Computed properties of LaH2I (P-3m1)

The starting structure is a guess, made by putting other elements into another crystal's structure, and relaxing or resizing it with learned potentials.

Method
HSE06+D3: hybrid DFT (VASP), gave the structure
r2SCAN+D3(BJ): meta-GGA DFT (our DFT code), relaxed for itself
PET-OMat-S+D3(BJ): machine-learned potential, relaxed for itself
rVV10: plane-wave DFT (our DFT code), relaxed for itself

Computing times, on virtual CPUs of a shared AMD EPYC server
Method | k-points | One run
HSE06+D3 (VASP) | 3×3×1 | not given
rVV10 (our DFT code) | 8×8×3 | 25 s on 1 CPU
r2SCAN+D3(BJ) (our DFT code) | 8×8×3 | 29 s on 1 CPU
rSCAN (GPAW) | 8×8×3 | not given
DD-r2SCANH (VASP) | 4×4×1 | not given
PET-OMat-S+D3(BJ) | n/a | under 1 s on 1 CPU
One run is the wall time to compute the 8-atom cell from scratch, at fixed geometry with those k-points, plus any analysis of its bands, orbitals and charges, which differs between methods. One run of DD-r2SCANH (VASP) leaves out the run for its permittivity. Semilocal runs correct the energies, forces and stresses of HSE06+D3 (VASP) for a coarse k-mesh, and a single run's time leaves them out.

The formation energy's elemental references include the I2 molecule. HSE06+D3 (VASP): In tests on layered crystals, this functional mostly had a layer's own lattice within 1%, but put the layers 2 to 3% too far apart.

Structure
{"space_group": "P-3m1 (No. 164)", "abc_angstrom": [4.087, 4.087, 11.51], "angles": [90, 90, 120], "sites": [["H", "2c", 0, 0, 0.1323], ["H", "2d", 0.6667, 0.3333, 0.0616], ["I", "2d", 0.6667, 0.3333, 0.3413], ["La", "2d", 0.3333, 0.6667, 0.1484]]}

Stability
At 0 K, rVV10 finds no imaginary vibration at the zone centre.

Properties
Method | Formation energy (eV/atom) | Bulk modulus (GPa) | Shear modulus (GPa)
HSE06+D3 | n/a | n/a | n/a
r2SCAN+D3(BJ) | −1.218 | n/a | n/a
PET-OMat-S+D3(BJ) | −1.129 | 34 | 20
rVV10 | −1.123 | 35 | 20

mBJ in the program VASP has no result, as it failed a test of convergence.